Relaxed structures: P21/c Ba2TiO4(10-1) on Ia-3 Ho2O3(110)

2 cells of Ba2TiO4(10-1) on 2 of Ho2O3(110), with [101] along [001]; the film is strained by +0.0% and −3.0% in the plane and +1.6% along its normal. The learned potential PET-MAD placed the film on the substrate, for up to three pairs of terminations. DFT then relaxed up to 6 Å on each side of the interface, with the rest of the substrate held and the rest of the film rigid, and the same atoms of each slab alone.

The interface (48 Ba, 80 Ho, 216 O and 24 Ti atoms), relaxed in r2SCAN+rVV10:
368
Lattice="6.0621 8.573 0 -12.1241 8.573 0 0 0 50.4" pbc="T T F"
Ho 1.711 5.082 6.927
O -3.722 7.93 6.896
O 5.371 7.931 6.896
O -7.019 9.366 6.898
O 2.074 9.366 6.898
Ho -1.32 13.655 6.927
O -5.2 5.097 6.963
O -8.231 13.67 6.963
O -0.445 5.47 7.096
Ho -7.79 11.469 7.131
Ho 1.304 11.469 7.131
O -3.476 14.043 7.096
O 2.014 3.032 7.224
Ho -1.734 7.216 7.156
O -1.018 11.605 7.224
Ho -4.764 15.79 7.156
O -2.653 3.249 7.291
Ho -4.87 9.745 7.32
Ho 4.224 9.745 7.32
O -5.685 11.822 7.291
Ho -4.736 6.539 8.526
Ho 4.357 6.539 8.526
O -9.849 8.485 8.545
O -0.756 8.485 8.545
O -7.084 6.332 8.662
O 2.009 6.332 8.662
O -0.491 2.248 8.824
Ho -1.49 4.251 8.791
O -3.522 10.822 8.824
Ho -4.521 12.824 8.791
O -2.542 6.285 8.936
Ho -7.604 8.553 8.857
Ho 1.489 8.553 8.857
O -5.573 14.859 8.936
Ho -10.451 10.581 9.147
Ho -1.358 10.581 9.147
O -5.378 8.656 9.188
O 3.715 8.656 9.188
O -8.128 10.746 9.172
O 0.965 10.746 9.172
O -2.55 3.222 10.611
O -5.048 5.572 10.587
Ho -1.327 7.343 10.559
O -5.581 11.795 10.611
O -8.079 14.145 10.587
Ho -4.358 15.916 10.559
O -0.475 5.216 10.692
O -3.506 13.789 10.692
Ho -1.342 1.348 10.772
Ho -7.377 5.638 10.791
Ho 1.716 5.639 10.791
Ho -4.373 9.921 10.772
O 2.035 3.442 10.865
O -8.261 7.784 10.932
O 0.833 7.784 10.932
O -0.997 12.015 10.865
Ho -4.73 3.365 11.013
O -11.285 9.36 10.95
O -2.192 9.36 10.95
Ho -7.761 11.938 11.013
O -5.214 8.567 12.337
O 3.879 8.567 12.337
Ho -1.712 4.426 12.417
O -2.309 6.666 12.425
Ho -4.743 12.998 12.417
O -5.34 15.239 12.425
O -8.371 10.397 12.569
O 0.722 10.397 12.569
Ho 1.516 2.143 12.658
O -0.722 2.463 12.746
Ho -4.547 6.43 12.658
Ho 4.547 6.43 12.658
Ho -1.516 10.716 12.658
O -3.753 11.036 12.746
O -6.784 6.194 12.89
O 2.309 6.194 12.89
Ho -7.381 8.434 12.898
Ho 1.712 8.434 12.898
O -3.879 4.292 12.978
O -6.91 12.865 12.978
Ho -1.319 0.933 14.273
O 2.183 3.49 14.348
Ho -4.35 9.506 14.273
O -0.848 12.063 14.348
O -0.848 5.078 14.358
O -11.132 9.421 14.437
O -2.039 9.421 14.437
O -3.879 13.651 14.358
Ho -1.712 7.223 14.514
Ho -7.774 11.51 14.514
Ho 1.319 11.51 14.514
Ho -4.743 15.797 14.514
O -8.624 7.648 14.591
O 0.468 7.648 14.591
O -4.023 7.323 14.669
O 5.07 7.323 14.669
O -6.531 9.651 14.679
O 2.562 9.651 14.679
Ho -7.774 5.497 14.754
Ho 1.319 5.497 14.754
O -3.753 4.203 16.049
O -6.784 12.776 16.049
O -0.992 2.098 16.137
Ho 1.319 2.282 16.129
O -4.023 10.671 16.137
Ho -1.712 10.855 16.129
O -6.531 6.57 16.282
O 2.562 6.57 16.282
Ho -1.516 4.287 16.37
Ho -7.578 8.573 16.37
Ho 1.515 8.573 16.37
Ho -4.546 12.86 16.37
O -8.624 10.576 16.458
O 0.469 10.576 16.458
Ho -4.35 6.291 16.61
O -2.039 6.475 16.602
Ho -7.381 14.864 16.61
O -5.07 15.048 16.602
O 0.722 4.37 16.69
O -2.309 12.943 16.69
Ho -4.35 3.076 17.985
Ho -7.381 11.649 17.985
O -8.625 7.495 18.061
O 0.469 7.495 18.061
O -6.531 9.498 18.149
O 2.562 9.498 18.149
O -11.132 9.823 18.071
O -2.039 9.823 18.071
Ho -1.319 1.349 18.226
Ho -7.381 5.636 18.226
Ho 1.712 5.636 18.226
Ho -4.35 9.922 18.226
O -4.023 7.725 18.303
O 5.07 7.725 18.303
O -2.183 3.495 18.381
O -5.214 5.083 18.391
O -5.214 12.069 18.381
O -8.245 13.656 18.391
Ho -10.805 7.64 18.467
Ho -1.712 7.64 18.467
O 0.807 4.277 19.725
Ho -7.768 8.71 19.835
O -8.393 10.924 19.803
O -2.204 12.868 19.765
Ho 1.328 8.731 19.85
O 0.761 10.956 19.878
Ho 1.496 2.159 20.033
O -2.329 6.097 19.993
O -5.339 14.707 20.011
Ho -4.561 6.429 20.083
Ho 4.553 6.463 20.106
Ho -1.508 10.73 20.064
O -6.798 6.745 20.161
O 2.32 6.763 20.151
Ho -1.338 4.118 20.347
O -3.749 10.47 20.336
Ho -4.344 12.712 20.311
O -0.728 1.867 20.379
O -9.951 8.572 20.435
O -0.852 8.588 20.412
Ho 1.709 5.244 21.666
Ho -7.39 5.251 21.729
O -5.092 5.117 21.836
O -3.926 7.756 21.791
O -6.912 9.373 21.772
O 2.261 9.392 21.796
O -8.092 13.723 21.837
O 5.263 7.731 21.947
Ho -7.749 11.538 21.867
O 2.037 3.069 21.982
O -0.473 5.388 22.045
Ho -1.764 7.197 21.953
Ho 1.363 11.523 21.996
O -0.945 11.63 22.043
O -5.571 11.917 21.995
Ho -4.703 15.835 21.963
O -2.501 3.354 22.141
O -3.563 13.947 22.148
Ho -4.746 9.74 22.282
Ho -1.642 1.226 22.417
O 2.068 6.422 23.439
O -0.695 8.445 23.426
O -7.134 6.483 23.493
O -9.881 8.486 23.547
Ho -4.815 6.538 23.555
Ho 4.271 6.519 23.604
O -3.392 10.828 23.636
Ho 1.541 8.471 23.665
Ho -7.593 8.619 23.744
Ho -4.59 12.765 23.719
Ho -1.399 4.412 23.793
Ho -1.257 10.428 23.81
Ho -10.359 10.561 23.797
O -0.405 2.371 23.921
O -2.605 6.259 23.868
O -8.146 10.857 23.863
O 0.933 10.733 24.114
O -5.374 8.556 24.17
O 3.728 8.613 24.254
O -5.873 14.393 24.476
O -5.452 11.23 25.109
O 0.219 5.211 25.223
O 3.471 5.799 25.741
O -4.97 5.876 25.697
O -2.421 4.052 25.826
O -2.057 9.989 25.846
Ti -3.82 10.819 25.824
Ba -1.359 7.505 25.851
O 1.294 7.872 25.891
O -9.993 11.129 25.887
O -3.239 12.543 25.854
Ti 1.647 6.088 25.974
Ba -7.439 12.163 26.044
O -8.122 8.652 26.061
Ba -3.619 15.002 26.279
Ba 2.384 10.321 26.358
Ba -0.142 3.178 26.743
Ti -3.633 5.143 26.671
Ba -5.721 8.095 26.717
Ba 5.036 7.569 26.81
Ti -9.388 9.722 26.856
Ba -0.856 12.047 26.966
O -10.829 8.745 27.288
O -4.392 10.274 27.541
O -4.52 3.95 27.63
O 1.287 5.718 27.765
O -2.924 6.386 27.839
O -5.38 14.368 28.198
O 4.223 9.646 28.263
O 0.717 9.864 28.313
O -8.734 10.573 28.279
O -1.902 14.001 28.303
O 4.197 6.492 29.251
O -1.817 10.845 29.316
O 0.111 3.103 29.372
O -5.923 7.464 29.353
Ba -3.844 12.312 29.371
Ba 2.644 4.209 29.539
Ba 2.113 7.898 29.471
Ba -3.359 8.533 29.539
Ti -1.428 2.175 29.694
Ti -7.456 6.514 29.679
Ti -6.362 14.306 29.718
Ti -0.307 9.981 29.762
Ba -1.018 5.57 29.855
Ba -10.851 8.94 29.9
Ba -4.776 4.665 30.007
O -8.719 7.701 30.045
Ba -7.054 9.86 30.046
O -2.629 3.414 30.071
O -6.658 12.564 30.172
O -0.682 8.241 30.253
O 0.584 10.809 31.122
O -5.478 15.095 31.122
O -1.03 1.341 31.238
O -7.092 5.627 31.238
O -3.266 6.481 31.285
O -9.328 10.767 31.285
O 1.178 5.584 31.403
O -4.884 9.871 31.403
O 2.478 8.086 32.324
O -3.584 12.373 32.324
O -1.615 4.468 32.57
O -7.677 8.754 32.57
Ba 2.754 10.845 32.645
Ba -3.308 15.131 32.645
Ba 0.469 3.144 32.724
Ba -5.593 7.43 32.724
Ti 2.128 6.35 32.753
Ti -3.934 10.637 32.753
Ti -2.922 5.632 32.865
Ba -0.452 8.276 32.886
Ti -8.984 9.918 32.865
Ba -6.514 12.562 32.886
O 3.671 5.518 33.045
Ba 5.176 7.846 32.964
O -2.391 9.804 33.045
Ba -0.887 12.133 32.964
O -4.468 4.753 33.29
O -10.53 9.04 33.29
O -2.489 6.775 34.21
O -8.551 11.062 34.21
O 1.201 6.404 34.327
O -4.861 10.691 34.327
O 0.772 10.291 34.377
O -5.29 14.577 34.377
O -1.589 1.342 34.489
O -7.651 5.628 34.489
O 0.384 3.367 35.416
O -5.678 7.654 35.416
Ba 2.861 4.556 35.74
O 4.363 6.886 35.66
Ba -3.201 8.843 35.74
O -1.699 11.172 35.66
Ti -1.163 2.485 35.836
Ti -7.225 6.772 35.836
Ba 2.425 8.419 35.815
Ba -3.638 12.706 35.815
Ba -4.556 4.972 35.98
Ba -10.618 9.259 35.98
Ti -0.156 10.342 35.951
Ti -6.218 14.628 35.951
O -2.474 3.646 36.127
Ba -0.778 5.846 36.056
O -8.536 7.933 36.127
Ba -6.84 10.132 36.056
O -0.503 8.602 36.377
O -6.565 12.889 36.377
O 0.794 11.105 37.302
O -5.268 15.392 37.302
O -0.82 1.638 37.418
O -6.882 5.924 37.418
O -3.056 6.777 37.464
O -9.118 11.064 37.464
O 1.388 5.881 37.582
O -4.674 10.168 37.582
O 2.669 8.419 38.42
O -3.393 12.705 38.42
O -1.389 4.794 38.85
O -7.451 9.081 38.85
Ba -3.099 2.542 38.866
Ba 0.684 3.438 38.934
Ti 2.373 6.689 38.874
Ba -9.161 6.828 38.866
Ba -5.378 7.724 38.934
Ti -3.689 10.976 38.874
Ba -0.171 8.631 39.049
Ba -6.234 12.917 39.049
Ti -2.722 5.95 39.063
Ti -8.784 10.236 39.063
O 3.922 5.881 39.271
Ba 5.385 8.214 39.269
O -2.14 10.168 39.271
Ba -0.677 12.5 39.269
O -4.229 5.046 39.552
O -10.29 9.332 39.552
O 1.437 6.662 40.417
O -2.3 7.167 40.352
O -4.625 10.948 40.417
O -8.362 11.454 40.352
O 0.879 10.621 40.464
O -5.183 14.907 40.464
O -1.319 1.891 40.778
O -7.381 6.178 40.778
O 0.81 3.819 41.595
O -5.252 8.106 41.595
Ba 3.12 5.018 41.686
Ba -2.942 9.304 41.686
Ba -0.506 6.248 41.956
Ba -6.568 10.535 41.956
Ti -0.678 2.946 42.142
Ti -6.74 7.232 42.142
O 4.753 7.215 42.127
Ti 0.161 10.412 42.13
O -1.309 11.501 42.127
Ti -5.902 14.698 42.13
Ba -4.34 4.712 42.344
O -0.467 8.729 42.308
Ba -10.402 8.998 42.344
O -6.529 13.015 42.308
O -1.886 4.217 42.618
O -7.948 8.504 42.618
Ba 3.464 9.211 42.955
Ba -2.598 13.498 42.955
O 1.484 10.885 43.245
O -4.578 15.171 43.245
O -0.348 1.714 43.405
O -6.41 6 43.405

The strained slab of P21/c Ba2TiO4(10-1) alone (48 Ba, 96 O and 24 Ti atoms), relaxed in r2SCAN+rVV10:
168
Lattice="6.0621 8.573 0 -12.1241 8.573 0 0 0 32" pbc="T T F"
O -3.735 6.416 6.96
O -9.797 10.703 6.96
O 0.493 5.792 7.075
O -5.569 10.075 7.077
Ba -1.475 7.481 7.438
Ba -7.536 11.767 7.441
O -2.211 3.909 7.753
O -8.274 8.194 7.752
Ba 0.245 3.41 8.039
Ba -5.819 7.694 8.037
O 2.401 7.965 8.046
O -3.66 12.251 8.039
Ti -3.416 5.186 8.226
O 3.296 5.212 8.213
Ti 1.803 6.27 8.203
Ti -9.478 9.472 8.226
O -2.767 9.496 8.218
Ti -4.259 10.557 8.204
Ba 2.443 10.452 8.4
Ba -3.62 14.737 8.397
Ba 4.892 7.402 8.662
Ba -1.171 11.688 8.663
O -4.914 4.322 8.774
O -10.976 8.608 8.775
O -2.765 6.241 9.585
O -8.826 10.527 9.584
O 1.073 6.037 9.863
O 0.511 10.039 9.925
O -4.989 10.329 9.864
O -5.551 14.325 9.925
O 4.231 9.521 9.985
O -1.833 13.808 9.985
O 0.13 3.061 10.799
O -5.932 7.347 10.799
Ba 2.634 4.192 11.099
O 4.104 6.534 11.082
Ba -3.429 8.48 11.097
O -1.958 10.821 11.082
Ti -1.381 2.156 11.279
Ti -7.443 6.443 11.279
Ba 2.106 8.033 11.296
Ba -3.955 12.322 11.298
Ba -4.776 4.676 11.431
Ba -10.838 8.961 11.431
O -2.706 3.317 11.498
Ba -1.007 5.563 11.496
O -8.768 7.603 11.501
Ba -7.068 9.85 11.496
Ti -0.414 10.003 11.474
Ti -6.476 14.289 11.474
O -0.708 8.265 11.921
O -6.77 12.552 11.921
O 0.57 10.81 12.766
O -5.493 15.096 12.766
O -1.045 1.342 12.881
O -7.107 5.628 12.881
O -3.281 6.482 12.928
O -9.343 10.768 12.928
O 1.163 5.585 13.046
O -4.899 9.872 13.046
O 2.464 8.087 13.967
O -3.598 12.374 13.967
O -1.63 4.469 14.213
O -7.692 8.755 14.213
Ba 2.74 10.846 14.288
Ba -3.322 15.133 14.288
Ba 0.455 3.145 14.367
Ti 2.114 6.351 14.396
Ba -5.607 7.431 14.367
Ti -3.949 10.638 14.396
Ti -2.936 5.633 14.508
Ba -0.466 8.277 14.529
Ti -8.998 9.92 14.508
Ba -6.529 12.564 14.529
Ba 5.161 7.847 14.607
Ba -0.901 12.134 14.607
O 3.656 5.519 14.688
O -2.406 9.806 14.688
O -4.482 4.754 14.934
O -10.544 9.041 14.934
O -2.503 6.776 15.853
O -8.566 11.063 15.853
O 1.187 6.405 15.971
O 0.758 10.292 16.02
O -4.875 10.692 15.971
O -5.304 14.579 16.02
O -1.603 1.343 16.132
O -7.665 5.629 16.132
O 0.369 3.369 17.06
O -5.693 7.655 17.06
O 4.348 6.887 17.303
O -1.714 11.174 17.303
Ba 2.847 4.557 17.383
Ba -3.216 8.844 17.383
Ti -1.178 2.486 17.479
Ti -7.24 6.773 17.479
Ba 2.41 8.42 17.458
Ba -3.652 12.707 17.458
Ba -4.571 4.973 17.623
Ba -10.633 9.26 17.623
Ti -0.171 10.343 17.594
Ti -6.233 14.63 17.594
Ba -0.793 5.847 17.699
Ba -6.855 10.133 17.699
O -2.488 3.647 17.77
O -8.55 7.934 17.77
O -0.518 8.604 18.02
O -6.58 12.89 18.02
O 0.779 11.107 18.945
O -5.283 15.393 18.945
O -0.835 1.639 19.061
O -6.897 5.925 19.061
O -3.071 6.779 19.108
O -9.133 11.065 19.108
O 1.373 5.882 19.226
O -4.689 10.169 19.226
O 2.655 8.42 20.064
O -3.407 12.706 20.064
Ba -3.113 2.543 20.509
O -1.403 4.796 20.493
Ti 2.359 6.69 20.517
Ba -9.176 6.829 20.509
O -7.466 9.082 20.493
Ti -3.704 10.977 20.517
Ba 0.67 3.439 20.577
Ba -5.392 7.726 20.577
Ti -2.737 5.951 20.706
Ba -0.186 8.632 20.692
Ti -8.799 10.238 20.706
Ba -6.248 12.918 20.692
O 3.908 5.882 20.914
Ba 5.37 8.215 20.912
O -2.154 10.169 20.914
Ba -0.692 12.502 20.912
O -4.243 5.047 21.195
O -10.305 9.334 21.195
O -2.315 7.169 21.996
O -8.377 11.455 21.996
O 1.422 6.663 22.06
O 0.864 10.622 22.108
O -4.64 10.95 22.06
O -5.198 14.909 22.108
O -1.333 1.892 22.421
O -7.395 6.179 22.421
O 0.796 3.821 23.238
O -5.266 8.107 23.238
Ba 3.106 5.019 23.329
Ba -2.956 9.305 23.329
Ba -0.52 6.25 23.599
Ba -6.582 10.536 23.599
Ti -0.693 2.947 23.785
Ti -6.755 7.234 23.785
O 4.739 7.216 23.77
Ti 0.146 10.413 23.773
O -1.323 11.502 23.77
Ti -5.916 14.699 23.773
Ba -4.355 4.713 23.987
O -0.482 8.73 23.951
Ba -10.417 9 23.987
O -6.544 13.017 23.951
O -1.9 4.218 24.262
O -7.962 8.505 24.262
Ba 3.45 9.212 24.598
Ba -2.613 13.499 24.598
O 1.47 10.886 24.889
O -4.592 15.172 24.889
O -0.362 1.715 25.049
O -6.424 6.001 25.049

The interface (48 Ba, 80 Ho, 216 O and 24 Ti atoms), relaxed in r2SCAN+rVV10:
368
Lattice="6.0621 8.573 0 -12.1241 8.573 0 0 0 50.4" pbc="T T F"
O 0.842 4.227 6.789
O -8.315 10.906 6.847
O 0.778 10.906 6.847
O -2.189 12.8 6.789
O -2.484 5.887 7.001
O -6.668 6.913 7.036
O 2.425 6.913 7.036
Ho -7.83 8.787 6.967
Ho 1.264 8.787 6.967
O -5.515 14.46 7.001
Ho 1.524 2.198 7.15
Ho -4.517 6.477 7.188
Ho 4.576 6.478 7.188
Ho -1.507 10.771 7.15
Ho -1.246 4.128 7.338
Ho -4.277 12.701 7.338
O -0.674 1.921 7.357
O -9.868 8.585 7.402
O -0.775 8.585 7.402
O -3.705 10.494 7.357
Ho -7.388 5.299 8.509
Ho 1.705 5.299 8.509
O -5.087 5.184 8.787
Ho -1.695 7.21 8.834
O -3.882 7.761 8.759
O 5.211 7.761 8.759
O -6.921 9.364 8.812
O 2.172 9.364 8.812
O -8.118 13.757 8.787
Ho -4.726 15.783 8.834
Ho -7.758 11.539 8.902
Ho 1.335 11.539 8.902
O -0.467 5.348 9.049
O -3.498 13.921 9.049
O 2.053 3.067 9.08
O -2.546 3.356 9.055
O -0.978 11.64 9.08
O -5.577 11.929 9.055
Ho -1.675 1.241 9.163
Ho -4.706 9.814 9.163
O -7.064 6.371 10.546
O 2.029 6.371 10.546
O -9.826 8.477 10.473
O -0.733 8.477 10.473
Ho -4.75 6.563 10.589
Ho 4.343 6.563 10.589
O -0.46 2.288 10.74
O -3.491 10.861 10.74
Ho -1.501 4.295 10.812
Ho -7.582 8.571 10.824
Ho 1.511 8.571 10.824
Ho -4.532 12.868 10.812
O -2.557 6.288 10.878
O -5.588 14.861 10.878
Ho -10.403 10.588 11.04
Ho -1.31 10.588 11.04
O -8.098 10.78 11.036
O 0.996 10.78 11.036
O -5.326 8.642 11.138
O 3.767 8.642 11.138
O -2.562 3.208 12.526
O -5.07 5.537 12.536
Ho -10.412 7.362 12.45
Ho -1.319 7.362 12.45
O -5.593 11.782 12.526
O -8.101 14.11 12.536
O -0.469 5.212 12.614
O -3.5 13.785 12.614
Ho -1.319 1.349 12.691
Ho -7.381 5.636 12.691
Ho 1.712 5.636 12.691
Ho -4.35 9.922 12.691
O 2.039 3.439 12.768
O -8.245 7.782 12.846
O 0.848 7.782 12.846
O -0.992 12.012 12.768
Ho -4.743 3.354 12.932
O -11.276 9.37 12.856
O -2.183 9.37 12.856
Ho -7.774 11.927 12.932
O -5.214 8.567 14.227
O 3.879 8.567 14.227
Ho -1.712 4.426 14.307
O -2.309 6.666 14.315
Ho -4.743 12.998 14.307
O -5.34 15.239 14.315
Ho 1.516 2.143 14.547
Ho -4.547 6.43 14.547
Ho 4.547 6.43 14.547
O -8.371 10.397 14.459
O 0.722 10.397 14.459
Ho -1.516 10.716 14.547
O -0.722 2.463 14.635
O -3.753 11.036 14.635
O -6.784 6.194 14.78
O 2.309 6.194 14.78
Ho -7.381 8.434 14.788
Ho 1.712 8.434 14.788
O -3.879 4.292 14.868
O -6.91 12.865 14.868
Ho -1.319 0.933 16.163
O 2.183 3.49 16.238
O -0.848 5.078 16.248
Ho -4.35 9.506 16.163
O -0.848 12.063 16.238
O -3.879 13.651 16.248
O -11.132 9.421 16.326
O -2.039 9.421 16.326
Ho -1.712 7.223 16.403
Ho -7.774 11.51 16.403
Ho 1.319 11.51 16.403
Ho -4.743 15.797 16.403
O -8.624 7.648 16.48
O 0.468 7.648 16.48
Ho -7.774 5.497 16.644
Ho 1.319 5.497 16.644
O -4.023 7.323 16.559
O 5.07 7.323 16.559
O -6.531 9.651 16.569
O 2.562 9.651 16.569
O -3.753 4.203 17.939
O -6.784 12.776 17.939
O -0.992 2.098 18.027
Ho 1.319 2.282 18.019
O -4.023 10.671 18.027
Ho -1.712 10.855 18.019
O -6.531 6.57 18.171
O 2.562 6.57 18.171
Ho -1.516 4.287 18.259
Ho -7.578 8.573 18.259
Ho 1.515 8.573 18.259
O -8.624 10.576 18.348
O 0.469 10.576 18.348
Ho -4.546 12.86 18.259
Ho -4.35 6.291 18.5
O -2.039 6.475 18.492
Ho -7.381 14.864 18.5
O -5.07 15.048 18.492
O 0.722 4.37 18.58
O -2.309 12.943 18.58
Ho -4.341 3.082 19.86
O 0.448 7.478 19.926
O -2.041 9.795 19.938
Ho -7.396 11.65 19.896
O -8.615 7.492 19.979
O 2.575 9.514 20.022
O -11.127 9.854 19.985
Ho -1.305 1.37 20.104
Ho -7.368 5.635 20.138
Ho 1.713 5.626 20.122
O -6.538 9.473 20.076
Ho -4.358 9.89 20.06
O 5.081 7.757 20.161
O -8.252 13.671 20.245
O -2.166 3.531 20.323
O -5.208 5.078 20.302
Ho -1.743 7.626 20.349
Ho -10.814 7.665 20.313
O -4.027 7.683 20.251
O -5.221 12.043 20.251
O 0.83 4.3 21.744
Ho 1.292 8.709 21.668
O -8.414 10.867 21.72
O 0.663 10.943 21.653
O -2.209 12.878 21.696
Ho -7.792 8.676 21.779
O -5.344 14.689 21.821
O -2.267 6.113 21.969
Ho 4.529 6.447 21.992
O 2.302 6.783 22.026
Ho -1.535 10.749 21.974
Ho 1.5 2.155 22.058
Ho -4.552 6.322 22.112
O -6.769 6.723 22.119
O -3.738 10.436 22.111
O -0.739 1.897 22.209
Ho -4.399 12.704 22.216
Ho -1.336 4.14 22.309
O -9.952 8.569 22.313
O -0.86 8.608 22.269
O -8.168 13.473 23.279
Ho 1.814 5.229 23.58
O 2.097 9.35 23.576
Ho -1.391 13.73 23.643
Ho -4.87 9.586 23.715
Ho 1.247 11.434 23.744
O -5.626 11.695 23.686
Ho -4.749 15.768 23.676
O -5.143 5.045 23.831
Ho -1.641 7.352 23.755
O -3.814 7.646 23.809
O 5.283 7.741 23.804
Ho 4.134 9.643 23.849
Ho -7.819 11.483 23.786
O -2.543 3.298 23.931
O -7.019 9.246 23.862
O -1.02 11.597 24.002
O 1.988 2.971 24.118
O -3.668 13.893 24.06
O -0.371 5.634 24.351
O 2.546 6.122 25.511
O -1.298 8.498 25.658
O -4.11 9.968 25.684
O -7.649 5.74 25.841
O -10.355 7.642 25.794
O 1.362 11.245 25.944
Ba -3.475 5.275 26.028
O 4.226 9.763 26.031
O -7.55 12.232 25.992
Ba -4.995 12.29 26.031
Ba -0.231 3.436 26.322
Ba -6.028 7.728 26.468
Ti 3.378 4.939 26.608
Ti -9.165 6.487 26.631
Ti -2.759 9.095 26.592
Ba 0.676 7.232 26.722
Ba -0.811 12.021 26.808
Ba -6.612 16.344 26.837
Ba -8.973 10.113 26.875
Ti 2.709 10.451 26.864
O 2.073 3.929 27.244
O -3.548 7.652 27.22
O -2.634 3.335 27.577
O -8.384 7.714 27.625
O -3.966 13.976 27.823
O 3.971 5.921 28.019
O -2.332 10.149 28.024
O -5.181 5.567 28.134
O 1.979 9.314 28.07
O -0.454 5.309 28.21
O 0.983 1.466 28.252
O -6.269 9.429 28.334
O -8.048 11.419 29.483
O -6.225 16.284 29.547
O -0.25 11.973 29.584
Ba -4.078 8.355 29.72
Ti 0.226 0.89 29.802
Ba 1.89 4.063 29.756
Ti -5.853 5.14 29.771
Ba -0.278 9.371 29.776
Ba -6.368 13.612 29.75
Ti -0.705 5.992 29.877
O -1.861 7.327 29.896
Ti -6.735 10.248 29.855
Ba -3.133 3.394 30.037
Ba -9.211 7.604 30.012
Ba -2.856 12.29 30.023
Ba 3.254 8.007 30.05
O -1.285 1.744 30.16
O -7.355 5.993 30.151
O 0.91 6.757 30.294
O -5.239 11.163 30.392
O -1.106 4.804 31.228
O -7.168 9.09 31.228
O -4.842 5.195 31.344
O -10.904 9.481 31.344
O 1.691 9.877 31.391
O -4.371 14.163 31.391
O 4.017 5.985 31.509
O -2.045 10.272 31.509
O 2.092 3.925 32.429
O -3.97 8.212 32.429
O 4.139 8.991 32.676
O -1.923 13.277 32.676
Ba -0.417 2.746 32.751
Ba -6.479 7.032 32.751
Ba 0.02 11.753 32.829
Ba -6.042 16.04 32.829
Ti -2.45 9.121 32.859
Ti -8.512 13.407 32.859
Ba 0.936 6.625 32.992
Ti 2.606 9.835 32.971
Ba -5.126 10.911 32.992
Ti -3.456 14.121 32.971
Ba -2.845 5.749 33.07
Ba -8.907 10.036 33.07
O -1.151 7.944 33.151
O -7.213 12.23 33.151
O -3.143 3.012 33.396
O -9.205 7.299 33.396
O 1.672 9.045 34.316
O -4.39 13.332 34.316
O 3.252 5.69 34.433
O -2.81 9.977 34.433
O -0.555 4.799 34.483
O -6.617 9.085 34.483
O -5.029 5.721 34.595
O -11.091 10.008 34.595
O -0.219 11.76 35.522
O -6.281 16.046 35.522
O -2.21 6.835 35.766
Ba -0.514 9.028 35.846
O -8.272 11.122 35.766
Ba -6.576 13.314 35.846
Ti 0.097 0.652 35.942
Ba 1.76 3.865 35.921
Ti -5.965 4.939 35.942
Ba -4.302 8.152 35.921
Ba -3.379 3.022 36.086
Ti -0.913 5.657 36.057
Ba -9.441 7.309 36.086
Ti -6.975 9.944 36.057
O -1.435 1.501 36.233
O -7.497 5.788 36.233
Ba 3.119 7.742 36.162
Ba -2.943 12.029 36.162
O 0.611 6.564 36.483
O -5.451 10.851 36.483
O -1.316 4.507 37.408
O -7.378 8.793 37.408
O -5.052 4.898 37.524
O -11.114 9.185 37.524
O 1.481 9.58 37.57
O -4.581 13.866 37.57
O 3.808 5.688 37.688
O -2.255 9.975 37.688
O 1.842 3.635 38.526
O -4.22 7.921 38.526
Ba -0.602 2.459 38.972
Ba -6.664 6.745 38.972
O 3.906 8.669 38.955
Ti -2.688 8.777 38.98
Ba -0.185 11.453 39.04
O -2.156 12.955 38.955
Ti -8.75 13.063 38.98
Ba -6.248 15.739 39.04
Ba 0.695 6.242 39.155
Ti 2.373 9.541 39.168
Ba -5.367 10.529 39.155
Ti -3.69 13.827 39.168
Ba -3.122 5.429 39.374
O -1.41 7.585 39.377
Ba -9.184 9.715 39.374
O -7.472 11.872 39.377
O -3.339 2.689 39.658
O -9.401 6.976 39.658
O 3.087 5.382 40.523
O 1.365 8.737 40.458
O -2.975 9.669 40.523
O -4.697 13.023 40.458
O -0.831 4.588 40.57
O -6.893 8.875 40.57
O 0.605 0.997 40.884
O -5.457 5.284 40.884
O -0.503 11.207 41.701
O -6.565 15.493 41.701
Ba -0.863 8.63 41.792
Ba -6.925 12.916 41.792
Ba 2.83 7.351 42.062
Ba -3.232 11.638 42.062
Ti -0.873 5.335 42.236
O -2.39 6.358 42.233
Ti 5.886 8.614 42.247
Ti -6.935 9.622 42.236
O -8.452 10.644 42.233
Ti -0.176 12.901 42.247
Ba -3.062 2.906 42.45
O 0.504 6.488 42.414
Ba -9.124 7.192 42.45
O -5.558 10.775 42.414
O 4.285 9.329 42.724
O -1.777 13.616 42.724
Ba 1.36 2.621 43.061
Ba -4.702 6.907 43.061
O -0.878 3.93 43.351
O -6.94 8.216 43.351
O -4.966 4.427 43.511
O -11.028 8.714 43.511
